Relaxed surfaces of V2Al5Ge5 (Cmcm)

Miller indices refer to the conventional cell with roughly a = 5.4 Å, b = 13.0 Å, c = 11.4 Å. A slab's termination, or an adsorbate's site, needn't be the most stable one. Unless it was free, the lattice is the bulk crystal's, which may come from another functional.

A (001) slab with N added as an adsorbate (10 Al, 10 Ge, 1 N and 4 V atoms), relaxed in RPBE with the first 16 atoms held:
25
Lattice="5.4469 0 0 2.7235 6.5482 0 0 0 25.2312" pbc="T T F"
Ge 2.723 4.613 5.968
Al 5.447 4.5 6.314
Al 2.723 2.364 7.243
Ge 5.447 2.107 7.314
Al 2.723 6.045 8.104
Ge 5.447 6.22 8.222
V 1.343 1.44 9.548
V 4.104 1.44 9.548
Ge 2.723 3.664 9.548
Al 5.447 3.794 9.548
Ge 5.447 6.121 10.902
Al 2.723 6.011 10.954
Ge 5.447 2.064 11.777
Al 2.723 2.175 11.875
Al 5.447 4.373 12.968
Ge 2.723 4.485 13.066
Al 5.447 0.532 13.832
Ge 2.723 0.503 14.08
V 4.05 5.088 15.265
V 6.844 5.088 15.265
Ge 5.447 2.916 15.395
Al 2.723 2.676 15.885
Al 5.447 0.602 16.523
N 2.723 4.474 16.45
Ge 2.723 0.249 16.809

A (001) slab with N added as an adsorbate (10 Al, 10 Ge, 1 N and 4 V atoms), relaxed in RPBE with the first 16 atoms held:
25
Lattice="5.4469 0 0 2.7235 6.5482 0 0 0 25.2312" pbc="T T F"
Ge 2.723 4.613 5.968
Al 5.447 4.5 6.314
Al 2.723 2.364 7.243
Ge 5.447 2.107 7.314
Al 2.723 6.045 8.104
Ge 5.447 6.22 8.222
V 1.343 1.44 9.548
V 4.104 1.44 9.548
Ge 2.723 3.664 9.548
Al 5.447 3.794 9.548
Ge 5.447 6.121 10.902
Al 2.723 6.011 10.954
Ge 5.447 2.064 11.777
Al 2.723 2.175 11.875
Al 5.447 4.373 12.968
Ge 2.723 4.485 13.066
Ge 2.723 0.471 13.936
Al 5.447 0.71 14.063
V 4.083 5.146 15.165
V 6.811 5.146 15.165
Ge 5.447 2.991 15.387
Al 2.723 2.982 15.983
Ge 2.723 0.497 16.65
N 2.723 4.81 16.586
Al 5.447 0.118 16.996

A (001) slab with N added as an adsorbate (10 Al, 10 Ge, 1 N and 4 V atoms), relaxed in RPBE with the first 18 atoms held:
25
Lattice="5.4469 0 0 2.7235 6.5482 0 0 0 25.2312" pbc="T T F"
Ge 2.723 0.434 6.098
Al 5.447 0.6 6.298
Ge 5.447 3.092 7.043
Al 2.723 2.874 7.089
V 4.032 5.155 7.551
V 6.862 5.155 7.551
Ge 2.723 0.545 8.704
Al 5.447 0.514 8.968
Ge 2.723 4.485 9.665
Al 5.447 4.373 9.763
Al 2.723 2.175 10.857
Ge 5.447 2.064 10.954
Al 2.723 6.011 11.777
Ge 5.447 6.121 11.829
V 1.343 1.44 13.183
V 4.104 1.44 13.183
Ge 2.723 3.664 13.183
Al 5.447 3.794 13.183
Ge 5.419 6.175 14.498
Al 2.742 5.947 14.756
Al 2.635 2.473 15.469
Ge 5.387 1.854 15.658
N 2.536 4.467 16.039
Al 6.071 4.42 16.194
Ge 3.857 3.746 17.414

A (001) slab (10 Al, 10 Ge and 4 V atoms), relaxed in RPBE with the first 16 atoms held:
24
Lattice="5.4469 0 0 2.7235 6.5482 0 0 0 25.2312" pbc="T T F"
Ge 2.723 4.613 5.968
Al 5.447 4.5 6.314
Al 2.723 2.364 7.243
Ge 5.447 2.107 7.314
Al 2.723 6.045 8.104
Ge 5.447 6.22 8.222
V 1.343 1.44 9.548
V 4.104 1.44 9.548
Ge 2.723 3.664 9.548
Al 5.447 3.794 9.548
Ge 5.447 6.121 10.902
Al 2.723 6.011 10.954
Ge 5.447 2.064 11.777
Al 2.723 2.175 11.875
Al 5.447 4.373 12.968
Ge 2.723 4.485 13.066
Al 5.447 0.511 13.756
Ge 2.723 0.548 14.032
V 4.034 5.152 15.181
V 6.859 5.152 15.181
Al 2.723 2.877 15.65
Ge 5.447 3.087 15.68
Al 5.447 0.602 16.425
Ge 2.723 0.433 16.638

A (021) slab (20 Al, 20 Ge and 8 V atoms), relaxed in RPBE with the first 21 atoms held:
48
Lattice="5.4469 0 0 2.7235 13.2282 0 0 0 25.3488" pbc="T T F"
V 1.343 4.699 10.334
V 4.104 4.699 10.334
V 4.066 11.508 10.676
V 6.827 11.508 10.676
Al 5.447 9.123 11.189
Ge 2.723 9.263 11.238
Ge 2.723 0.382 11.629
Al 5.447 0.481 11.698
Ge 5.447 3.071 11.979
Al 2.723 3.041 12.125
Ge 2.723 5.8 12.266
Al 5.447 5.864 12.379
Ge 5.447 11.256 12.97
Al 2.723 11.265 13.091
Al 2.723 8.184 13.609
Ge 5.447 8.193 13.73
Al 2.723 0.356 14.321
Ge 5.447 0.421 14.434
Al 5.447 3.179 14.575
Ge 2.723 3.15 14.721
Al 2.723 5.74 15.002
Ge 2.723 7.98 7.072
Al 5.447 8.075 7.466
Ge 2.723 5.087 7.794
Al 5.447 5.284 7.975
Al 2.723 9.997 8.726
Ge 5.447 10.435 8.702
Al 2.723 0.02 8.954
Ge 2.723 13.173 8.961
Ge 2.723 2.664 9.336
Al 5.447 2.482 9.464
Al 2.723 7.068 9.629
Ge 5.447 6.951 9.918
Ge 5.447 5.842 15.049
Ge 2.723 10.182 15.36
Al 5.447 10.303 15.824
V 4.062 7.939 15.992
V 6.832 7.939 15.992
V 1.335 1.516 16.31
V 4.112 1.516 16.31
Ge 5.447 12.668 16.919
Al 2.723 12.363 17.055
Al 2.723 3.726 17.236
Ge 5.447 3.468 17.37
Al 5.447 6.138 17.708
Ge 2.723 6.294 17.709
Al 2.723 9.658 17.873
Ge 5.447 8.813 18.212

A (021) slab (20 Al, 20 Ge and 8 V atoms), relaxed in RPBE with the first 31 atoms held:
48
Lattice="5.4469 0 0 2.7235 13.2282 0 0 0 25.3488" pbc="T T F"
Ge 2.723 7.98 5.822
Al 5.447 8.075 6.216
Ge 2.723 5.087 6.544
Al 5.447 5.284 6.725
Al 2.723 9.997 7.476
Ge 5.447 10.435 7.452
Al 2.723 0.02 7.704
Ge 2.723 13.173 7.711
Ge 2.723 2.664 8.086
Al 5.447 2.482 8.214
Al 2.723 7.068 8.379
Ge 5.447 6.951 8.668
V 1.343 4.699 9.084
V 4.104 4.699 9.084
V 4.066 11.508 9.426
V 6.827 11.508 9.426
Al 5.447 9.123 9.939
Ge 2.723 9.263 9.988
Ge 2.723 0.382 10.379
Al 5.447 0.481 10.448
Ge 5.447 3.071 10.729
Al 2.723 3.041 10.875
Ge 2.723 5.8 11.016
Al 5.447 5.864 11.129
Ge 5.447 11.256 11.72
Al 2.723 11.265 11.841
Al 2.723 8.184 12.359
Ge 5.447 8.193 12.48
Al 2.723 0.356 13.071
Ge 5.447 0.421 13.184
Al 5.447 3.179 13.325
Ge 2.723 3.115 13.429
Ge 5.447 5.853 13.798
Al 2.723 5.767 13.871
Ge 2.723 10.193 14.112
Al 5.447 10.322 14.566
V 4.07 7.962 14.753
V 6.824 7.962 14.753
V 1.333 1.524 15.052
V 4.114 1.524 15.052
Ge 5.447 12.68 15.672
Al 2.723 12.372 15.806
Al 2.723 3.74 15.954
Ge 5.447 3.475 16.116
Al 5.447 6.149 16.456
Ge 2.723 6.313 16.526
Al 2.723 9.675 16.627
Ge 5.447 8.841 16.96

A (021) slab with N added as an adsorbate (20 Al, 20 Ge, 1 N and 8 V atoms), relaxed in RPBE with the first 32 atoms held:
49
Lattice="5.4469 0 0 2.7235 13.2282 0 0 0 25.3488" pbc="T T F"
Ge 5.447 8.813 5.887
Al 2.723 9.658 6.226
Al 5.447 6.138 6.391
Ge 2.723 6.294 6.39
Ge 5.447 3.468 6.729
Al 2.723 3.726 6.863
Al 2.723 12.363 7.044
Ge 5.447 12.668 7.179
V 1.335 1.516 7.789
V 4.112 1.516 7.789
V 4.062 7.939 8.107
V 6.832 7.939 8.107
Al 5.447 10.303 8.275
Ge 2.723 10.182 8.739
Ge 5.447 5.842 9.05
Al 2.723 5.74 9.097
Ge 2.723 3.15 9.378
Al 5.447 3.179 9.523
Ge 5.447 0.421 9.665
Al 2.723 0.356 9.778
Ge 5.447 8.193 10.368
Al 2.723 8.184 10.489
Al 2.723 11.265 11.008
Ge 5.447 11.256 11.129
Al 5.447 5.864 11.72
Ge 2.723 5.8 11.833
Al 2.723 3.041 11.974
Ge 5.447 3.071 12.12
Al 5.447 0.481 12.4
Ge 2.723 0.382 12.47
Al 5.447 9.123 12.909
Ge 2.723 9.263 12.861
V 4.047 11.504 13.415
V 6.846 11.503 13.415
V 1.398 4.699 13.799
V 4.054 4.693 13.797
Ge 5.451 6.978 14.22
Al 2.726 7.107 14.477
Ge 2.726 2.525 14.603
Al 5.448 2.303 14.691
N 5.45 4.085 15.152
Ge 2.722 13.03 15.228
Al 5.447 13.188 15.169
Al 2.724 9.998 15.339
Ge 5.448 10.5 15.381
Al 5.447 5.397 16.452
Ge 2.723 5.468 16.581
Al 5.45 8.254 16.659
Ge 2.727 8.11 17.097

A (021) slab with N added as an adsorbate (20 Al, 20 Ge, 1 N and 8 V atoms), relaxed in RPBE with the first 31 atoms held:
49
Lattice="5.4469 0 0 2.7235 13.2282 0 0 0 25.3488" pbc="T T F"
Ge 2.723 7.98 5.822
Al 5.447 8.075 6.216
Ge 2.723 5.087 6.544
Al 5.447 5.284 6.725
Al 2.723 9.997 7.476
Ge 5.447 10.435 7.452
Al 2.723 0.02 7.704
Ge 2.723 13.173 7.711
Ge 2.723 2.664 8.086
Al 5.447 2.482 8.214
Al 2.723 7.068 8.379
Ge 5.447 6.951 8.668
V 1.343 4.699 9.084
V 4.104 4.699 9.084
V 4.066 11.508 9.426
V 6.827 11.508 9.426
Al 5.447 9.123 9.939
Ge 2.723 9.263 9.988
Ge 2.723 0.382 10.379
Al 5.447 0.481 10.448
Ge 5.447 3.071 10.729
Al 2.723 3.041 10.875
Ge 2.723 5.8 11.016
Al 5.447 5.864 11.129
Ge 5.447 11.256 11.72
Al 2.723 11.265 11.841
Al 2.723 8.184 12.359
Ge 5.447 8.193 12.48
Al 2.723 0.356 13.071
Ge 5.447 0.421 13.184
Al 5.447 3.179 13.325
Ge 2.723 3.099 13.431
Al 2.712 5.78 13.811
Ge 5.433 5.841 13.925
Ge 2.718 10.2 14.103
Al 5.443 10.318 14.42
V 4.044 7.985 14.748
V 6.838 7.984 14.748
V 1.309 1.487 15.156
V 4.141 1.49 15.156
Ge 5.449 12.586 15.596
Al 2.729 3.738 15.958
Ge 5.453 3.805 15.968
Al 2.724 12.326 16.078
N 5.449 0.967 16.4
Ge 2.72 6.323 16.486
Al 5.443 6.392 16.611
Al 2.715 9.653 16.628
Ge 5.44 8.985 16.926

A (021) slab (20 Al, 20 Ge and 8 V atoms), relaxed in RPBE with the first 32 atoms held:
48
Lattice="5.4469 0 0 2.7235 13.2282 0 0 0 25.3488" pbc="T T F"
Ge 5.447 8.813 5.887
Al 2.723 9.658 6.226
Al 5.447 6.138 6.391
Ge 2.723 6.294 6.39
Ge 5.447 3.468 6.729
Al 2.723 3.726 6.863
Al 2.723 12.363 7.044
Ge 5.447 12.668 7.179
V 1.335 1.516 7.789
V 4.112 1.516 7.789
V 4.062 7.939 8.107
V 6.832 7.939 8.107
Al 5.447 10.303 8.275
Ge 2.723 10.182 8.739
Ge 5.447 5.842 9.05
Al 2.723 5.74 9.097
Ge 2.723 3.15 9.378
Al 5.447 3.179 9.523
Ge 5.447 0.421 9.665
Al 2.723 0.356 9.778
Ge 5.447 8.193 10.368
Al 2.723 8.184 10.489
Al 2.723 11.265 11.008
Ge 5.447 11.256 11.129
Al 5.447 5.864 11.72
Ge 2.723 5.8 11.833
Al 2.723 3.041 11.974
Ge 5.447 3.071 12.12
Al 5.447 0.481 12.4
Ge 2.723 0.382 12.47
Al 5.447 9.123 12.909
Ge 2.723 9.263 12.861
V 4.048 11.507 13.459
V 6.85 11.507 13.46
V 1.383 4.704 13.745
V 4.066 4.704 13.745
Ge 5.45 6.936 14.185
Al 2.724 7.082 14.446
Al 5.448 2.5 14.634
Ge 2.725 2.645 14.732
Al 2.727 0.021 15.146
Ge 2.726 13.198 15.15
Al 2.734 9.963 15.377
Ge 5.455 10.414 15.397
Al 5.445 5.242 16.115
Ge 2.721 5.126 16.291
Al 5.455 8.054 16.633
Ge 2.736 7.944 17.035
